Relaxed structures from a DFT study of F on O's site next to a vacancy of O in SiO2 (P3221)

They can include metastable forms and reference structures, such as a clean host or a free molecule. Learned potentials proposed many of the starting structures, and made any amorphous part.

A periodic cell (FO94Si48, charge +1), relaxed in r2SCAN:
143
Lattice="-12.2978 4.2601 0 -2.4596 -12.7802 0 7.3787 4.2601 10.8319" pbc="T T T"
Si -6.075 -10.523 0.014
Si -3.616 -6.197 0.039
Si -1.151 -2.022 0.024
O -4.613 -10.27 0.648
O -12.012 -6.012 0.618
O -7.082 -6.031 0.622
O -9.516 -1.742 0.637
O -4.603 -1.726 0.589
O -7.069 2.532 0.606
O -12.004 2.344 0.744
O -2.161 -5.962 0.756
O -9.549 -6.77 1.137
O -2.157 -11.038 1.172
O -4.618 -6.728 1.182
O -11.954 -2.482 1.178
O -2.182 -2.494 1.175
O -7.05 -2.438 1.155
O -9.5 1.714 1.166
O -4.618 1.784 1.188
Si -3.618 -10.793 1.807
Si -1.122 -6.62 1.756
Si -11.006 -6.522 1.777
Si -6.098 -6.52 1.802
Si -3.656 -2.251 1.781
Si -8.509 -2.246 1.801
Si -6.093 2.022 1.789
Si -10.93 1.928 1.869
O -11.537 -7.897 2.432
O -6.594 -7.917 2.432
O -9.016 -3.651 2.411
O -4.196 -3.631 2.422
O -6.643 0.639 2.409
O -1.686 0.606 2.444
O -1.627 -7.892 2.542
O -11.316 0.51 2.621
O -10.93 -5.386 2.928
O -3.608 -1.135 2.944
O -3.536 -9.663 2.965
O -6.07 -5.394 2.961
F -0.932 -5.443 3.007
O 1.417 -1.197 3.014
O -8.482 -1.144 2.988
O -6.044 3.13 2.964
Si -7.528 -8.536 3.6
Si -9.969 -4.261 3.564
Si -5.139 -4.239 3.59
Si -2.592 -0.072 3.597
Si -7.539 0.021 3.599
Si -9.973 4.259 3.621
Si -2.631 -8.54 3.663
Si 0.285 -4.403 3.91
O -3.561 -7.366 4.247
O -10.903 -3.068 4.155
O -6.068 -3.095 4.24
O -8.437 -7.375 4.252
O -8.496 1.146 4.259
O 1.376 1.134 4.265
O -3.464 1.044 4.356
O -0.754 -3.401 4.586
O -1.601 -0.85 4.611
O -4.194 -4.865 4.743
O -6.573 -0.571 4.749
O -4.124 3.582 4.73
O -1.698 -9.151 4.82
O -9.083 -4.874 4.762
O -9.013 3.67 4.781
Si 1.276 -6.171 5.274
Si -8.537 -6.252 5.406
Si -3.678 -6.238 5.405
Si -6.108 -1.97 5.402
Si -3.583 2.238 5.434
Si 1.31 2.241 5.444
Si -8.515 2.277 5.421
Si -1.083 -2.075 5.5
O -2.223 -5.954 6.032
O -9.611 -1.63 6.008
O -7.09 -5.98 6.061
O -4.647 -1.788 6.058
O -7.051 2.482 6.056
O -2.127 2.539 6.061
O 2.767 2.504 6.079
O 0.3 -1.643 6.198
O 0.226 -6.617 6.411
O -7.158 -2.418 6.546
O -4.653 -6.759 6.575
O -2.178 -2.524 6.585
O 2.762 -2.477 6.576
O 0.313 1.731 6.606
O -4.585 1.772 6.614
O -7.07 6.009 6.568
Si -6.108 -6.513 7.227
Si -1.198 -6.47 7.165
Si -3.642 -2.278 7.223
Si -8.611 -2.165 7.193
Si -6.056 1.99 7.232
Si -1.146 2.009 7.231
Si 3.782 1.997 7.232
Si 1.339 -2.229 7.292
O -1.675 -7.876 7.795
O 3.176 -7.813 7.839
O 0.794 -3.647 7.841
O -1.706 0.627 7.847
O -4.174 4.875 7.847
O -4.156 -3.662 7.869
O -6.579 0.605 7.871
O 3.256 0.612 7.875
O -6.036 -5.416 8.41
O -1.087 -5.393 8.357
O 3.761 -5.312 8.367
O -3.567 -1.149 8.377
O -6.018 3.096 8.412
O -1.072 3.129 8.392
O 3.88 3.106 8.402
O 1.451 -1.185 8.51
Si 2.343 -8.515 9.04
Si -5.102 -4.26 9.035
Si -0.144 -4.263 9.013
Si -7.546 0.035 9.032
Si -2.624 -0.008 9.013
Si -5.086 4.257 9.026
Si -0.137 4.3 8.987
Si 2.343 0.033 9.073
O -6.043 -3.099 9.642
O -1.084 -3.116 9.641
O -1.078 5.448 9.62
O 1.38 -7.416 9.719
O 3.888 -3.026 9.691
O -3.558 1.137 9.672
O 1.365 1.174 9.652
O -6.024 5.385 9.687
O -4.192 -4.864 10.227
O 0.787 -4.892 10.17
O -6.65 -0.609 10.217
O -1.682 -0.618 10.173
O 5.791 3.64 10.172
O -4.135 3.651 10.194
O 0.805 3.7 10.154
O 3.292 -0.524 10.265
Si -6.099 -2.002 10.824
Si -1.162 -2.005 10.811
Si -3.578 2.275 10.806
Si 1.309 2.313 10.799
Si -1.155 6.532 10.818

A periodic cell (FO94Si48, net moment 1 μB), relaxed in r2SCAN:
143
Lattice="-12.2978 4.2601 0 -2.4596 -12.7802 0 7.3787 4.2601 10.8319" pbc="T T T"
Si -6.066 -10.528 0.001
Si -3.611 -6.243 0.011
Si -10.997 -1.994 0.031
Si -1.151 -2.046 0.028
O -12.023 -6.012 0.605
O -7.088 -6.021 0.637
O -4.613 -1.713 0.634
O -7.067 2.519 0.609
O -4.615 -10.278 0.659
O -2.143 -6.069 0.657
O -9.539 -1.746 0.666
O -11.998 2.32 0.723
O -9.557 -6.768 1.12
O -2.166 -11.034 1.178
O -4.626 -6.747 1.163
O -11.983 -2.516 1.206
O -2.19 -2.508 1.171
O -7.068 -2.434 1.172
O -9.497 1.712 1.153
O -4.618 1.773 1.166
Si -3.629 -10.817 1.82
Si -1.166 -6.635 1.799
Si -11.012 -6.512 1.765
Si -6.092 -6.529 1.8
Si -3.649 -2.269 1.801
Si -8.527 -2.24 1.824
Si -6.086 2.009 1.785
Si -10.935 1.899 1.865
O -1.685 -8.025 2.416
O -11.529 -7.89 2.419
O -6.597 -7.926 2.429
O -4.202 -3.653 2.416
O -9.012 -3.646 2.444
O -6.62 0.625 2.418
O -1.695 0.565 2.427
O -11.311 0.521 2.645
O -10.929 -5.385 2.919
O -3.574 -9.729 3.017
F -1.165 -5.591 2.992
O -6.058 -5.417 2.971
O -3.589 -1.175 2.986
O 1.413 -1.172 2.969
O -8.477 -1.131 3.004
O -6.034 3.117 2.959
Si -2.628 -8.571 3.62
Si -7.53 -8.541 3.599
Si -9.993 -4.252 3.581
Si -5.124 -4.263 3.597
Si -2.584 -0.083 3.613
Si -7.517 0.016 3.615
Si -9.974 4.26 3.598
O -8.446 -7.384 4.247
O -3.538 -7.381 4.214
O -10.935 -3.083 4.167
O -6.049 -3.115 4.248
Si 0.781 -3.976 4.274
O -3.471 1.056 4.328
O 1.38 1.134 4.252
O -8.438 1.159 4.285
O -0.707 -3.356 4.643
O -1.602 -0.804 4.668
O -4.134 3.583 4.738
O -1.69 -9.153 4.798
O -9.1 -4.89 4.768
O -4.188 -4.888 4.753
O -6.554 -0.594 4.757
O -9.012 3.672 4.758
Si 1.274 -6.13 5.249
Si -8.553 -6.266 5.407
Si -3.66 -6.271 5.387
Si -6.085 -1.991 5.411
Si -3.591 2.231 5.427
Si 1.306 2.241 5.429
Si -8.506 2.3 5.433
Si -1.062 -2.049 5.534
O -9.569 -1.734 5.984
O -7.108 -6.006 6.072
O -2.235 -5.99 6.063
O -4.621 -1.786 6.055
O -7.037 2.525 6.058
O -2.142 2.535 6.066
O 2.756 2.497 6.083
O 0.295 -1.554 6.265
O 0.258 -6.602 6.432
O -4.667 -6.806 6.532
O -7.112 -2.453 6.568
O -2.158 -2.485 6.634
O 2.798 -2.403 6.63
O -4.594 1.749 6.6
O 0.302 1.73 6.586
O -7.088 5.984 6.565
Si -6.1 -6.538 7.217
Si -1.168 -6.47 7.165
Si -3.63 -2.257 7.24
Si -8.591 -2.223 7.177
Si -6.06 1.988 7.228
Si -1.148 2.013 7.227
Si 3.769 1.986 7.235
Si 1.347 -2.2 7.307
O -1.624 -7.878 7.821
O 3.225 -7.872 7.849
O 0.809 -3.632 7.834
O -6.613 0.605 7.847
O -4.151 -3.639 7.885
O -1.713 0.645 7.864
O 3.236 0.607 7.882
O -4.162 4.862 7.868
O 3.756 -5.356 8.342
O -6.003 -5.427 8.387
O -1.081 -5.381 8.355
O -3.587 -1.122 8.391
O -6.001 3.078 8.418
O -1.049 3.141 8.377
O 3.88 3.092 8.407
O 1.442 -1.191 8.56
Si 2.357 -8.536 9.041
Si -5.096 -4.264 9.035
Si -0.129 -4.256 9
Si -7.576 0.012 9.005
Si -2.635 0.013 9.029
Si -5.082 4.242 9.045
Si -0.113 4.303 8.988
Si 2.347 0.024 9.099
O -1.063 -3.111 9.642
O 3.818 -3.073 9.649
O -1.062 5.451 9.609
O 1.403 -7.417 9.703
O -6.056 -3.129 9.66
O -3.562 1.15 9.696
O 1.383 1.173 9.689
O -6.036 5.375 9.676
O -4.176 -4.866 10.22
O 0.802 -4.895 10.158
O -6.667 -0.633 10.178
O -1.68 -0.613 10.172
O -4.148 3.647 10.225
O 5.785 3.621 10.187
O 0.804 3.695 10.172
O 3.313 -0.546 10.265
Si -6.114 -2.005 10.821
Si -1.158 -1.999 10.808
Si 1.307 2.314 10.831
Si -1.152 6.527 10.814

A periodic cell (FO94Si48, charge -1), relaxed in r2SCAN:
143
Lattice="-12.2978 4.2601 0 -2.4596 -12.7802 0 7.3787 4.2601 10.8319" pbc="T T T"
Si -8.505 -6.255 0.007
Si -10.993 -1.97 0.032
Si -8.561 2.232 0.028
Si -3.554 -6.22 0.059
O -4.665 -10.207 0.616
O -12.023 -6.006 0.611
O -4.61 -1.802 0.632
O -11.951 2.442 0.574
O -7.086 2.532 0.615
O -7.085 -6.006 0.738
O -9.531 -1.725 0.668
O -2.144 -5.937 0.774
O -9.564 -6.809 1.097
O -4.605 -6.794 1.15
O -7.079 -2.457 1.144
O -2.14 -2.45 1.144
O -2.202 -10.935 1.155
O -11.995 -2.475 1.178
O -9.515 1.705 1.212
O -4.624 1.788 1.152
Si -3.661 -10.693 1.797
Si -11.013 -6.545 1.757
Si -6.031 -6.537 1.849
Si -8.531 -2.251 1.817
Si -3.598 -2.27 1.801
Si -11.018 1.904 1.796
Si -6.089 2.011 1.774
Si -1.102 -6.434 1.934
O -11.568 -7.92 2.385
O 0.707 -3.736 2.361
O -9.036 -3.648 2.444
O -6.621 0.607 2.351
O -1.708 0.694 2.433
O -6.574 -7.934 2.451
O -1.65 -7.874 2.465
O -4.075 -3.644 2.503
O -10.895 -5.445 2.929
O 1.321 -1.17 2.902
O -3.564 -1.114 2.926
O -3.578 -9.572 2.963
O -8.449 -1.156 3.006
O -6.013 3.099 2.966
O -5.857 -5.474 3.055
O -0.945 -5.413 3.143
Si -7.519 -8.549 3.608
Si -2.558 -8.502 3.634
Si -9.998 -4.278 3.59
Si -7.463 -0.014 3.582
Si -2.586 -0.021 3.589
Si -10.024 4.205 3.551
Si -4.931 -4.313 3.704
Si 0.213 -4.309 3.866
O -8.449 -7.396 4.24
O -10.968 -3.174 4.211
O 1.344 1.067 4.241
O -8.298 1.128 4.321
O -3.513 1.086 4.308
O -3.388 -7.357 4.404
O -5.921 -3.224 4.364
O -0.987 -3.337 4.519
F 1.427 -3.386 4.626
O -6.425 -0.654 4.632
O -1.629 -9.217 4.743
O -1.624 -0.734 4.662
O -9.044 3.608 4.687
O -9.062 -4.903 4.756
O -4.125 3.604 4.765
O -3.948 -4.879 4.866
Si 1.062 -6.119 5.155
Si -8.525 -6.275 5.402
Si -6.103 -2.017 5.421
Si -3.599 2.236 5.433
Si 1.316 2.185 5.403
Si -8.505 2.281 5.42
Si -1.122 -2.051 5.465
Si -3.435 -6.247 5.598
O -7.063 -6.029 6.036
O 2.78 2.401 6.042
O 2.44 -5.928 6.057
O -2.143 2.496 6.073
O -7.054 2.608 6.068
O -0.098 -6.597 6.222
O -4.731 -1.763 6.221
O 0.245 -1.596 6.21
O -7.313 -2.375 6.422
O -4.598 -6.739 6.635
O -2.211 -2.433 6.612
O 2.811 -2.39 6.635
O 0.31 1.726 6.584
O -4.613 1.758 6.594
O -7.05 5.985 6.576
Si -1.484 -6.394 7.014
Si -8.752 -2.145 7.124
Si -6.079 -6.524 7.219
Si 1.32 -2.224 7.234
Si 3.785 1.945 7.219
Si -6.08 2.016 7.211
Si -1.142 1.981 7.233
Si -3.644 -2.253 7.302
O -1.763 -7.798 7.814
O 3.147 -7.821 7.805
O 0.781 -3.649 7.779
O -6.651 0.619 7.777
O -4.157 4.868 7.843
O -4.129 -3.66 7.934
O -1.692 0.609 7.876
O 3.27 0.572 7.891
O -1.271 -5.247 8.168
O 3.708 -5.305 8.315
O -6.054 -5.401 8.382
O -5.988 3.071 8.429
O -1.061 3.103 8.39
O 3.848 3.086 8.361
O -3.553 -1.151 8.483
O 1.422 -1.208 8.498
Si -0.218 -4.254 8.897
Si 2.318 -8.533 8.989
Si -7.574 0.029 8.968
Si -5.067 4.248 9.029
Si -0.145 4.284 9
Si -5.11 -4.284 9.058
Si -2.6 0.008 9.073
Si 2.339 -0.02 9.076
O -1.029 -3.065 9.633
O -6.037 5.373 9.648
O 1.364 -7.456 9.706
O -6.056 -3.144 9.686
O 3.912 -3.039 9.686
O 1.373 1.136 9.658
O -3.525 1.163 9.705
O -1.108 5.373 9.698
O 0.674 -4.977 10.037
O -6.621 -0.638 10.088
O 5.776 3.633 10.103
O 0.844 3.661 10.124
O -4.204 -4.918 10.229
O -1.635 -0.589 10.227
O -4.105 3.669 10.186
O 3.277 -0.568 10.274
Si 1.272 -6.268 10.787
Si -6.108 -1.981 10.806
Si 1.311 2.272 10.806
Si 6.249 2.251 10.797
